Relaxed structures from a DFT study of interstitial N at the intrinsic stacking fault on (111) in Rh (Fm-3m)

They can include metastable forms and reference structures, such as a clean host or a free molecule. Learned potentials proposed many of the starting structures, and made any amorphous part.

A guest at one site (NRh132), relaxed in r2SCAN:
133
Lattice="8.0634 -4.6554 0 0 9.3109 0 0 0 24.1441" pbc="T T T"
Rh 4.033 -2.328 0.003
Rh 6.72 -2.327 0.004
Rh 0 0 0.006
Rh 2.688 -0.001 0.004
Rh 5.376 0 0.002
Rh 1.344 2.328 0.004
Rh 4.031 2.327 0.003
Rh 6.719 2.328 0.004
Rh 0 4.656 0.003
Rh 2.688 4.655 0.002
Rh 5.376 4.655 0.004
Rh 1.345 6.983 0.004
Rh 5.377 -3.104 2.192
Rh 1.344 -0.776 2.191
Rh 4.032 -0.776 2.191
Rh 6.72 -0.775 2.191
Rh 0 1.552 2.191
Rh 2.687 1.551 2.192
Rh 5.375 1.552 2.191
Rh 1.344 3.88 2.191
Rh 4.031 3.879 2.191
Rh 6.719 3.879 2.191
Rh 0 6.208 2.192
Rh 2.688 6.207 2.191
Rh 6.719 -3.879 4.379
Rh 2.687 -1.551 4.379
Rh 5.375 -1.551 4.378
Rh 1.345 0.776 4.379
Rh 4.032 0.776 4.378
Rh 6.72 0.775 4.378
Rh 0 3.103 4.379
Rh 2.688 3.104 4.378
Rh 5.377 3.104 4.379
Rh 1.344 5.431 4.378
Rh 4.031 5.431 4.378
Rh 0 7.758 4.379
Rh 4.032 -2.328 6.568
Rh 6.72 -2.328 6.57
Rh 0 0 6.569
Rh 2.688 0 6.57
Rh 5.376 0 6.569
Rh 1.344 2.327 6.57
Rh 4.032 2.328 6.568
Rh 6.72 2.328 6.57
Rh 0 4.656 6.568
Rh 2.688 4.655 6.569
Rh 5.376 4.655 6.57
Rh 1.344 6.983 6.57
Rh 5.374 -3.103 8.756
Rh 1.346 -0.777 8.756
Rh 4.034 -0.774 8.751
Rh 6.717 -0.775 8.751
Rh 5.376 1.549 8.751
Rh 0 1.554 8.756
Rh 2.69 1.553 8.756
Rh 1.347 3.881 8.751
Rh 4.029 3.881 8.751
Rh 6.718 3.879 8.756
Rh 0 6.205 8.756
Rh 2.688 6.204 8.751
Rh 6.714 -3.876 10.923
Rh 2.706 -1.562 10.928
Rh 5.38 -1.55 10.946
Rh 1.349 0.779 10.923
Rh 4.032 0.771 10.946
Rh 6.716 0.778 10.946
Rh 0 3.125 10.928
Rh 2.684 3.106 10.946
Rh 5.357 3.093 10.928
Rh 1.348 5.434 10.946
Rh 4.032 5.427 10.946
Rh 0 7.753 10.923
Rh 1.413 -0.816 13.114
Rh 0 1.631 13.114
Rh 6.651 3.84 13.114
Rh 5.343 -3.084 13.157
Rh 4.035 -0.768 13.168
Rh 6.712 -0.777 13.168
Rh 5.381 1.546 13.168
Rh 2.721 1.571 13.157
Rh 1.352 3.878 13.168
Rh 4.029 3.887 13.168
Rh 0 6.169 13.157
Rh 2.683 6.201 13.168
N 0 0 14.284
Rh 6.651 -3.84 15.441
Rh 2.726 -1.574 15.39
Rh 5.38 -1.541 15.374
Rh 1.413 0.815 15.441
Rh 4.039 0.767 15.374
Rh 6.708 0.774 15.374
Rh 0 3.148 15.39
Rh 2.684 3.115 15.374
Rh 5.338 3.082 15.39
Rh 1.356 5.429 15.374
Rh 4.025 5.422 15.374
Rh 0 7.68 15.441
Rh 4.038 -2.332 17.577
Rh 6.724 -2.319 17.584
Rh 0 0 17.627
Rh 2.693 -0.008 17.584
Rh 5.376 0 17.576
Rh 1.34 2.337 17.584
Rh 4.025 2.324 17.577
Rh 6.71 2.327 17.584
Rh 5.37 4.647 17.584
Rh 0 4.663 17.577
Rh 2.688 4.655 17.576
Rh 1.354 6.983 17.584
Rh 5.374 -3.103 19.774
Rh 1.348 -0.778 19.779
Rh 4.033 -0.774 19.768
Rh 6.718 -0.776 19.768
Rh 0 1.556 19.779
Rh 2.69 1.553 19.774
Rh 5.377 1.55 19.768
Rh 1.346 3.879 19.768
Rh 4.031 3.881 19.768
Rh 6.716 3.877 19.779
Rh 0 6.205 19.774
Rh 2.687 6.206 19.768
Rh 6.719 -3.879 21.962
Rh 2.69 -1.553 21.959
Rh 5.377 -1.552 21.959
Rh 1.344 0.776 21.962
Rh 4.031 0.775 21.959
Rh 6.719 0.777 21.959
Rh 0 3.106 21.959
Rh 2.687 3.104 21.959
Rh 5.374 3.103 21.959
Rh 1.345 5.432 21.959
Rh 4.032 5.43 21.959
Rh 0 7.759 21.962

A guest at one site (NRh132), relaxed in r2SCAN:
133
Lattice="8.0634 -4.6554 0 0 9.3109 0 0 0 24.1441" pbc="T T T"
Rh 4.032 -2.328 -0.002
Rh 6.72 -2.328 -0.002
Rh 0 0 -0.002
Rh 2.688 0 -0.002
Rh 5.376 0 -0.002
Rh 1.344 2.328 -0.002
Rh 4.032 2.328 -0.002
Rh 6.72 2.328 -0.002
Rh 0 4.655 -0.002
Rh 2.688 4.655 -0.002
Rh 5.376 4.655 -0.002
Rh 1.344 6.983 -0.002
Rh 5.376 -3.103 2.184
Rh 4.031 -0.776 2.184
Rh 6.719 -0.776 2.184
Rh 0 1.552 2.186
Rh 2.688 1.552 2.186
Rh 5.375 1.553 2.184
Rh 1.344 3.879 2.186
Rh 4.033 3.88 2.184
Rh 6.721 3.879 2.184
Rh -0.001 6.206 2.184
Rh 2.689 6.206 2.184
Rh 1.344 8.534 2.184
Rh 6.72 -3.879 4.372
Rh 2.688 -1.552 4.37
Rh 5.375 -1.552 4.37
Rh 1.344 0.776 4.372
Rh 4.031 0.776 4.372
Rh 6.72 0.776 4.37
Rh 0 3.104 4.372
Rh 2.688 3.104 4.372
Rh 5.376 3.103 4.37
Rh 1.344 5.431 4.372
Rh 4.032 5.432 4.37
Rh 0 7.759 4.37
Rh 4.032 -2.328 6.563
Rh 6.718 -2.326 6.563
Rh 2.687 -0.003 6.563
Rh 5.37 0.003 6.554
Rh 8.06 0.001 6.563
Rh 1.344 2.328 6.559
Rh 4.034 2.33 6.563
Rh 6.72 2.328 6.563
Rh 2.691 4.656 6.563
Rh 5.382 4.659 6.554
Rh 1.344 6.976 6.554
Rh 0.001 9.308 6.563
Rh 8.056 -3.108 8.73
Rh 6.708 -0.769 8.732
Rh 2.695 1.547 8.73
Rh 1.344 3.888 8.73
Rh 4.044 3.886 8.732
Rh 1.344 8.521 8.732
Rh 5.375 -3.101 8.752
Rh 4.03 -0.778 8.752
Rh 5.376 1.554 8.752
Rh 8.061 1.551 8.752
Rh 6.721 3.878 8.752
Rh 2.69 6.207 8.752
Rh 7.994 -1.512 10.902
Rh 1.344 0.695 10.902
Rh 4.069 0.755 10.945
Rh 2.757 3.144 10.902
Rh 6.683 5.41 10.945
Rh 1.344 5.474 10.945
Rh 2.697 -1.551 10.951
Rh 5.372 -1.561 10.951
Rh 6.725 0.783 10.951
Rh 5.379 3.095 10.951
Rh 8.054 3.105 10.951
Rh 4.026 5.439 10.951
N 1.344 2.328 12.07
Rh 5.372 -3.095 13.188
Rh 7.994 -3.144 13.237
Rh 4.026 -0.784 13.188
Rh 6.683 -0.755 13.195
Rh 2.757 1.512 13.237
Rh 5.379 1.56 13.188
Rh 8.054 1.55 13.188
Rh 4.069 3.901 13.195
Rh 6.725 3.872 13.188
Rh 1.344 3.96 13.237
Rh 2.697 6.206 13.188
Rh 1.344 8.492 13.195
Rh 2.69 -1.551 15.387
Rh 5.375 -1.554 15.387
Rh 8.056 -1.548 15.41
Rh 1.344 0.767 15.41
Rh 4.044 0.769 15.407
Rh 6.721 0.777 15.387
Rh 2.695 3.108 15.41
Rh 5.376 3.101 15.387
Rh 8.061 3.104 15.387
Rh 1.344 5.445 15.407
Rh 4.03 5.433 15.387
Rh 6.708 5.424 15.407
Rh 4.032 -2.328 17.576
Rh 6.718 -2.33 17.576
Rh 2.691 -0.001 17.576
Rh 5.382 -0.004 17.586
Rh 1.344 2.328 17.58
Rh 4.034 2.325 17.576
Rh 6.72 2.328 17.576
Rh 0.001 4.658 17.576
Rh 2.687 4.658 17.576
Rh 5.37 4.652 17.586
Rh 8.06 4.655 17.576
Rh 1.344 6.99 17.586
Rh 5.375 -3.103 19.769
Rh 1.344 -0.776 19.767
Rh 4.032 -0.777 19.769
Rh 6.72 -0.776 19.767
Rh 0 1.552 19.768
Rh 2.688 1.552 19.768
Rh 5.376 1.552 19.769
Rh 1.344 3.88 19.768
Rh 4.031 3.879 19.767
Rh 6.72 3.879 19.769
Rh 0 6.207 19.769
Rh 2.688 6.207 19.769
Rh 2.689 -1.551 21.955
Rh 5.376 -1.553 21.955
Rh 1.344 0.776 21.954
Rh 4.033 0.775 21.955
Rh 6.721 0.776 21.955
Rh 0 3.103 21.954
Rh 2.688 3.103 21.954
Rh 5.375 3.103 21.955
Rh 1.344 5.432 21.955
Rh 4.031 5.431 21.955
Rh 6.719 5.431 21.955
Rh -0.001 7.76 21.955

A guest at one site (NRh132), relaxed in r2SCAN:
133
Lattice="8.0634 -4.6554 0 0 9.3109 0 0 0 24.1441" pbc="T T T"
Rh 4.032 -2.328 0.003
Rh 6.719 -2.328 0.003
Rh 0 0 0.003
Rh 2.688 0 0.003
Rh 5.375 0 0.003
Rh 1.344 2.328 0.003
Rh 4.032 2.328 0.003
Rh 6.719 2.328 0.003
Rh 0 4.655 0.003
Rh 2.687 4.655 0.003
Rh 5.376 4.655 0.003
Rh 1.344 6.983 0.003
Rh 5.374 -3.103 2.189
Rh 8.062 -3.103 2.187
Rh 4.031 -0.776 2.188
Rh 6.718 -0.775 2.189
Rh 2.689 1.552 2.187
Rh 5.377 1.552 2.189
Rh 1.344 3.878 2.188
Rh 4.033 3.88 2.189
Rh 6.72 3.88 2.188
Rh 0 6.206 2.189
Rh 2.688 6.206 2.189
Rh 1.344 8.533 2.187
Rh 6.718 -3.879 4.373
Rh 8.062 -1.551 4.373
Rh 5.372 -1.55 4.372
Rh 1.344 0.776 4.372
Rh 4.033 0.776 4.373
Rh 6.719 0.776 4.377
Rh 2.689 3.104 4.373
Rh 5.379 3.106 4.372
Rh 1.344 5.427 4.372
Rh 4.032 5.431 4.377
Rh 0 7.758 4.373
Rh 2.688 7.758 4.373
Rh 6.708 -2.321 6.549
Rh 4.043 2.334 6.549
Rh 1.344 6.969 6.549
Rh 4.032 -2.328 6.569
Rh 2.692 -0.003 6.557
Rh 5.376 0 6.569
Rh 1.344 2.332 6.557
Rh 6.719 2.327 6.569
Rh 0 4.655 6.569
Rh 2.688 4.655 6.569
Rh 5.375 4.655 6.569
Rh 8.059 4.653 6.557
Rh 8.027 -3.083 8.7
Rh 2.724 1.572 8.7
Rh 1.344 8.493 8.7
Rh 4.028 -0.774 8.759
Rh 6.717 -0.772 8.756
Rh 8.061 1.548 8.756
Rh 5.38 1.552 8.756
Rh 1.344 3.875 8.759
Rh 4.034 3.883 8.756
Rh 6.723 3.881 8.759
Rh 2.69 6.203 8.756
Rh 5.371 6.207 8.756
Rh 1.344 0.776 10.69
Rh 8.059 -1.544 10.949
Rh 4.041 0.775 10.949
Rh 2.692 3.111 10.949
Rh 8.058 3.096 10.949
Rh 6.71 5.431 10.949
Rh 2.693 7.751 10.949
Rh 5.375 -1.552 10.958
Rh 6.719 0.776 10.957
Rh 5.376 3.104 10.958
Rh 1.344 5.431 10.958
Rh 4.032 5.431 10.957
N 1.344 0.776 12.538
Rh 4.047 -0.785 13.184
Rh 6.699 -0.749 13.183
Rh 8.05 1.52 13.183
Rh 5.409 1.555 13.183
Rh 1.344 3.898 13.184
Rh 4.052 3.907 13.183
Rh 6.704 3.87 13.184
Rh 2.701 6.176 13.183
Rh 5.342 6.211 13.183
Rh 7.927 -3.025 13.286
Rh 2.824 1.63 13.286
Rh 1.344 8.377 13.286
Rh 2.707 -1.56 15.418
Rh 5.381 -1.555 15.391
Rh 4.048 0.762 15.418
Rh 6.719 0.776 15.399
Rh 0.003 3.124 15.418
Rh 2.684 3.124 15.418
Rh 5.37 3.1 15.391
Rh 8.044 3.096 15.418
Rh 1.344 5.437 15.391
Rh 4.032 5.431 15.399
Rh 6.703 5.418 15.418
Rh 1.344 0.776 15.451
Rh 6.718 -2.327 17.588
Rh 2.692 -0.003 17.592
Rh 5.38 -0.002 17.588
Rh 8.063 0.005 17.588
Rh 1.344 2.332 17.592
Rh 4.033 2.329 17.588
Rh 6.716 2.325 17.588
Rh 2.688 4.66 17.588
Rh 5.371 4.653 17.588
Rh 8.059 4.653 17.592
Rh 1.344 6.981 17.588
Rh 4.035 6.98 17.588
Rh 8.062 -3.103 19.776
Rh 4.032 -0.776 19.776
Rh 6.72 -0.776 19.778
Rh 2.688 1.552 19.776
Rh 5.375 1.551 19.778
Rh 8.062 1.552 19.778
Rh 1.344 3.88 19.776
Rh 4.031 3.88 19.778
Rh 6.719 3.879 19.776
Rh 2.688 6.208 19.778
Rh 5.376 6.206 19.778
Rh 1.344 8.534 19.776
Rh 6.72 -3.88 21.962
Rh 2.688 -1.551 21.962
Rh 5.376 -1.552 21.962
Rh 1.344 0.776 21.962
Rh 4.031 0.775 21.962
Rh 6.719 0.776 21.964
Rh 0.001 3.103 21.962
Rh 2.687 3.103 21.962
Rh 5.375 3.103 21.962
Rh 1.344 5.432 21.962
Rh 4.032 5.431 21.964
Rh -0.001 7.76 21.962

A guest at one site (NRh132), relaxed in r2SCAN:
133
Lattice="8.0634 -4.6554 0 0 9.3109 0 0 0 24.1441" pbc="T T T"
Rh 4.032 -2.327 0.007
Rh 6.72 -2.328 0.007
Rh -0.001 0 0.007
Rh 2.688 0 0.009
Rh 5.377 0 0.007
Rh 1.344 2.328 0.009
Rh 4.032 2.328 0.009
Rh 6.719 2.327 0.007
Rh 0.001 4.655 0.007
Rh 2.688 4.656 0.007
Rh 5.375 4.655 0.007
Rh 1.344 6.984 0.007
Rh 5.376 -3.104 2.195
Rh 1.343 -0.776 2.197
Rh 4.033 -0.776 2.197
Rh 6.721 -0.777 2.196
Rh 0 1.551 2.197
Rh 2.688 1.552 2.199
Rh 5.376 1.551 2.197
Rh 1.345 3.88 2.197
Rh 4.031 3.88 2.197
Rh 6.718 3.879 2.196
Rh 0 6.207 2.195
Rh 2.688 6.209 2.196
Rh 6.72 -3.88 4.385
Rh 2.688 -1.552 4.386
Rh 5.376 -1.552 4.385
Rh 1.344 0.776 4.385
Rh 4.032 0.776 4.385
Rh 6.72 0.776 4.385
Rh 0 3.104 4.386
Rh 2.688 3.104 4.385
Rh 5.376 3.104 4.386
Rh 1.344 5.432 4.385
Rh 4.032 5.432 4.385
Rh 0 7.759 4.385
Rh 4.032 -2.328 6.577
Rh 6.719 -2.328 6.577
Rh 0 0 6.576
Rh 2.688 -0.001 6.576
Rh 5.376 0 6.576
Rh 1.343 2.328 6.576
Rh 4.033 2.328 6.576
Rh 6.72 2.328 6.577
Rh 0 4.656 6.577
Rh 2.688 4.656 6.576
Rh 5.376 4.656 6.577
Rh 1.344 6.983 6.577
Rh 5.376 -3.104 8.765
Rh 1.344 -0.776 8.762
Rh 4.032 -0.776 8.762
Rh 6.719 -0.775 8.766
Rh 0 1.552 8.762
Rh 2.688 1.552 8.761
Rh 5.376 1.552 8.762
Rh 1.344 3.88 8.762
Rh 4.032 3.88 8.762
Rh 6.721 3.88 8.766
Rh 0 6.207 8.765
Rh 2.688 6.206 8.766
Rh 8.062 -1.551 10.948
Rh 1.341 0.774 10.943
Rh 4.035 0.774 10.943
Rh 2.688 3.108 10.943
Rh 5.378 3.105 10.948
Rh 2.688 7.757 10.948
Rh 6.719 -3.878 10.951
Rh 5.375 -1.553 10.951
Rh 6.721 0.778 10.951
Rh 1.342 5.431 10.951
Rh 4.034 5.431 10.951
Rh 0.001 7.757 10.951
Rh 8.059 -3.099 13.147
Rh 4.03 -0.783 13.147
Rh 2.688 1.552 13.104
Rh 5.381 1.557 13.147
Rh 1.338 3.882 13.147
Rh 4.039 3.882 13.147
Rh 1.346 8.528 13.147
Rh 5.376 -3.104 13.16
Rh 6.715 -0.773 13.161
Rh 6.725 3.882 13.161
Rh 0 6.207 13.16
Rh 2.688 6.202 13.161
Rh 8.024 -1.529 15.34
Rh 1.277 0.737 15.297
Rh 4.099 0.737 15.297
Rh 5.416 3.127 15.34
Rh 2.688 3.181 15.297
Rh 2.688 7.713 15.34
Rh 6.714 -3.87 15.361
Rh 5.371 -1.562 15.361
Rh 6.726 0.786 15.361
Rh 1.333 5.432 15.361
Rh 4.043 5.432 15.361
Rh 0.006 7.749 15.361
N 2.688 1.552 16.452
Rh 4.043 -2.329 17.559
Rh 6.713 -2.337 17.559
Rh 2.688 -0.078 17.621
Rh 5.415 -0.022 17.58
Rh 6.726 2.318 17.559
Rh 1.277 2.367 17.621
Rh 4.1 2.367 17.621
Rh 8.025 4.633 17.58
Rh 0.005 4.666 17.559
Rh 2.688 4.7 17.58
Rh 5.371 4.666 17.559
Rh 1.333 6.982 17.559
Rh 5.376 -3.104 19.768
Rh 8.06 -3.11 19.776
Rh 4.039 -0.776 19.776
Rh 6.724 -0.779 19.769
Rh 5.38 1.546 19.776
Rh 2.688 1.552 19.821
Rh 1.348 3.886 19.776
Rh 4.029 3.886 19.776
Rh 6.715 3.877 19.769
Rh 0 6.207 19.768
Rh 2.688 6.213 19.769
Rh 1.337 8.535 19.776
Rh 6.719 -3.878 21.96
Rh 5.375 -1.553 21.96
Rh 8.061 -1.55 21.963
Rh 1.34 0.774 21.97
Rh 4.036 0.774 21.97
Rh 6.721 0.777 21.96
Rh 2.688 3.109 21.97
Rh 5.378 3.105 21.963
Rh 1.342 5.432 21.96
Rh 4.034 5.432 21.96
Rh 0.001 7.758 21.96
Rh 2.688 7.756 21.963

A guest at one site (NRh132), relaxed in r2SCAN:
133
Lattice="8.0634 -4.6554 0 0 9.3109 0 0 0 24.1441" pbc="T T T"
Rh 5.382 0.01 0
Rh 8.052 0.001 0
Rh 6.725 2.317 0
Rh 2.7 4.656 0
Rh 5.369 4.665 0
Rh 4.027 6.973 0
N 1.344 0.776 1.102
Rh 4.07 -0.798 2.22
Rh 6.724 -0.765 2.202
Rh 5.382 1.543 2.202
Rh 8.052 1.551 2.202
Rh 1.344 3.924 2.22
Rh 4.027 3.89 2.202
Rh 6.682 3.858 2.22
Rh 2.699 6.206 2.202
Rh 5.369 6.198 2.202
Rh 7.998 -3.065 2.266
Rh 2.754 1.59 2.266
Rh 1.344 8.459 2.266
Rh 2.697 -1.552 4.417
Rh 5.381 -1.555 4.409
Rh 4.037 0.769 4.417
Rh 6.72 0.776 4.408
Rh 0.004 3.112 4.417
Rh 2.684 3.112 4.417
Rh 5.37 3.101 4.409
Rh 8.055 3.103 4.417
Rh 1.344 5.438 4.409
Rh 4.032 5.432 4.408
Rh 6.715 5.424 4.417
Rh 1.344 0.776 4.462
Rh 6.718 -2.327 6.607
Rh 2.692 -0.002 6.613
Rh 5.377 0.001 6.602
Rh 8.062 0.001 6.602
Rh 1.344 2.333 6.613
Rh 4.033 2.329 6.607
Rh 6.72 2.326 6.602
Rh 2.69 4.656 6.602
Rh 5.375 4.657 6.602
Rh 8.059 4.653 6.613
Rh 1.344 6.982 6.607
Rh 4.032 6.982 6.602
Rh 5.376 -3.104 8.792
Rh 1.344 -0.776 8.795
Rh 4.033 -0.776 8.792
Rh 6.72 -0.775 8.792
Rh 0 1.552 8.795
Rh 2.689 1.552 8.795
Rh 5.376 1.551 8.792
Rh 1.344 3.881 8.792
Rh 4.031 3.88 8.792
Rh 6.719 3.879 8.792
Rh 0 6.208 8.792
Rh 2.689 6.208 8.792
Rh 6.72 -3.88 10.977
Rh 2.689 -1.551 10.977
Rh 5.377 -1.552 10.977
Rh 1.344 0.776 10.977
Rh 4.032 0.775 10.977
Rh 6.72 0.776 10.975
Rh 0.001 3.104 10.977
Rh 2.687 3.104 10.977
Rh 5.375 3.103 10.977
Rh 1.344 5.433 10.977
Rh 4.032 5.432 10.975
Rh 0 7.76 10.977
Rh 5.375 -3.104 13.18
Rh 1.344 -0.776 13.18
Rh 4.032 -0.776 13.181
Rh 6.72 -0.775 13.18
Rh 0 1.552 13.18
Rh 2.688 1.552 13.18
Rh 5.376 1.552 13.18
Rh 1.344 3.879 13.181
Rh 4.032 3.88 13.18
Rh 6.72 3.88 13.181
Rh 0 6.207 13.18
Rh 2.688 6.207 13.18
Rh 6.72 -3.879 15.364
Rh 2.688 -1.552 15.364
Rh 5.375 -1.551 15.365
Rh 1.344 0.776 15.362
Rh 4.032 0.776 15.364
Rh 6.72 0.776 15.366
Rh 0 3.104 15.364
Rh 2.688 3.104 15.364
Rh 5.377 3.104 15.365
Rh 1.344 5.43 15.365
Rh 4.032 5.432 15.366
Rh 0 7.759 15.364
Rh 0 0 17.549
Rh 2.688 0 17.549
Rh 1.344 2.328 17.549
Rh 4.03 -2.327 17.552
Rh 6.719 -2.327 17.552
Rh 5.375 0.001 17.552
Rh 4.033 2.329 17.552
Rh 6.721 2.328 17.552
Rh 0 4.654 17.552
Rh 2.689 4.654 17.552
Rh 5.377 4.657 17.552
Rh 1.344 6.982 17.552
Rh 8.059 -3.101 19.736
Rh 4.034 -0.777 19.743
Rh 6.72 -0.774 19.747
Rh 2.693 1.555 19.736
Rh 5.377 1.551 19.747
Rh 8.062 1.552 19.747
Rh 1.344 3.882 19.743
Rh 4.032 3.881 19.747
Rh 6.718 3.879 19.743
Rh 2.689 6.207 19.747
Rh 5.375 6.206 19.747
Rh 1.344 8.53 19.736
Rh 6.716 -3.872 21.93
Rh 8.056 -1.552 21.93
Rh 5.37 -1.548 21.937
Rh 1.344 0.776 21.884
Rh 4.036 0.783 21.93
Rh 6.72 0.776 21.939
Rh 2.696 3.104 21.93
Rh 5.382 3.107 21.937
Rh 1.344 5.425 21.937
Rh 4.032 5.432 21.939
Rh 0.004 7.752 21.93
Rh 2.684 7.752 21.93
Rh 6.681 -2.305 24.126
Rh 2.754 -0.038 24.082
Rh 1.344 2.404 24.082
Rh 4.071 2.35 24.126
Rh 7.997 4.617 24.082
Rh 1.344 6.938 24.126

A guest at one site (NRh132), relaxed in r2SCAN:
133
Lattice="8.0634 -4.6554 0 0 9.3109 0 0 0 24.1441" pbc="T T T"
Rh 4.034 -2.319 0.009
Rh 6.726 -2.333 0.009
Rh 2.688 -0.003 0.035
Rh 5.401 -0.014 0.045
Rh 1.341 2.33 0.035
Rh 4.035 2.33 0.035
Rh 6.714 2.322 0.009
Rh 8.039 4.642 0.045
Rh 0.009 4.654 0.009
Rh 2.688 4.684 0.045
Rh 5.367 4.654 0.009
Rh 1.342 6.992 0.009
Rh 5.376 -3.103 2.202
Rh 8.061 -3.107 2.21
Rh 4.036 -0.776 2.21
Rh 6.73 -0.781 2.215
Rh 5.379 1.549 2.21
Rh 2.688 1.552 2.209
Rh 1.346 3.884 2.21
Rh 4.03 3.884 2.21
Rh 6.71 3.874 2.215
Rh 0 6.208 2.202
Rh 2.688 6.219 2.215
Rh 1.34 8.535 2.21
Rh 6.72 -3.878 4.395
Rh 5.375 -1.552 4.395
Rh 2.688 -1.548 4.398
Rh 1.345 0.777 4.399
Rh 4.031 0.777 4.399
Rh 6.72 0.777 4.395
Rh 0.003 3.102 4.398
Rh 2.688 3.103 4.399
Rh 5.373 3.102 4.398
Rh 1.343 5.432 4.395
Rh 4.033 5.432 4.395
Rh 0.001 7.759 4.395
Rh 4.032 -2.326 6.587
Rh 6.72 -2.328 6.587
Rh -0.001 0 6.587
Rh 2.688 0.001 6.588
Rh 5.377 0 6.587
Rh 1.345 2.328 6.588
Rh 4.031 2.328 6.588
Rh 6.719 2.327 6.587
Rh 0.001 4.656 6.587
Rh 2.688 4.657 6.587
Rh 5.375 4.656 6.587
Rh 1.344 6.985 6.587
Rh 5.376 -3.103 8.772
Rh 1.344 -0.775 8.773
Rh 4.032 -0.775 8.773
Rh 6.72 -0.776 8.772
Rh 0 1.552 8.773
Rh 2.688 1.552 8.776
Rh 5.376 1.552 8.773
Rh 1.344 3.88 8.773
Rh 4.032 3.88 8.773
Rh 6.72 3.88 8.772
Rh 0 6.208 8.772
Rh 2.688 6.208 8.772
Rh 6.719 -3.878 10.955
Rh 2.688 -1.553 10.952
Rh 5.375 -1.552 10.955
Rh 8.063 -1.551 10.952
Rh 1.344 0.776 10.956
Rh 4.032 0.776 10.956
Rh 6.72 0.777 10.955
Rh 2.688 3.104 10.956
Rh 5.377 3.105 10.952
Rh 1.343 5.432 10.955
Rh 4.033 5.432 10.955
Rh 0.001 7.759 10.955
Rh 5.376 -3.103 13.16
Rh 8.062 -3.101 13.156
Rh 4.031 -0.778 13.156
Rh 6.716 -0.773 13.155
Rh 2.688 1.552 13.156
Rh 5.378 1.555 13.156
Rh 1.341 3.88 13.156
Rh 4.035 3.88 13.156
Rh 6.724 3.882 13.155
Rh 0 6.208 13.16
Rh 2.688 6.203 13.155
Rh 1.345 8.533 13.156
Rh 6.72 -3.879 15.345
Rh 5.376 -1.552 15.345
Rh 8.056 -1.547 15.33
Rh 1.34 0.774 15.332
Rh 4.036 0.774 15.332
Rh 6.72 0.776 15.345
Rh 2.688 3.109 15.332
Rh 5.384 3.109 15.33
Rh 1.344 5.432 15.345
Rh 4.032 5.432 15.345
Rh 0 7.759 15.345
Rh 2.688 7.75 15.33
Rh 6.715 -2.326 17.533
Rh 0.003 0.002 17.538
Rh 2.688 -0.027 17.49
Rh 5.373 0.002 17.538
Rh 8.06 0.004 17.533
Rh 1.32 2.342 17.49
Rh 4.056 2.342 17.49
Rh 6.725 2.33 17.533
Rh 2.688 4.653 17.538
Rh 5.38 4.659 17.533
Rh 1.343 6.979 17.533
Rh 4.033 6.979 17.533
Rh 2.688 1.552 19.515
Rh 5.376 -3.103 19.745
Rh 8.045 -3.097 19.728
Rh 4.036 -0.795 19.728
Rh 6.717 -0.774 19.739
Rh 5.395 1.558 19.728
Rh 1.33 3.893 19.728
Rh 4.046 3.893 19.728
Rh 6.722 3.881 19.739
Rh 0 6.208 19.745
Rh 2.688 6.205 19.739
Rh 1.34 8.516 19.728
N 2.688 1.552 21.373
Rh 5.401 -1.579 21.949
Rh 8.051 -1.544 21.943
Rh 6.757 0.768 21.949
Rh 5.388 3.111 21.943
Rh 8.038 3.076 21.949
Rh 6.683 5.424 21.949
Rh 1.333 5.468 21.949
Rh 4.043 5.468 21.949
Rh 2.688 7.745 21.943
Rh 1.176 0.679 22.021
Rh 4.2 0.679 22.021
Rh 2.688 3.298 22.021
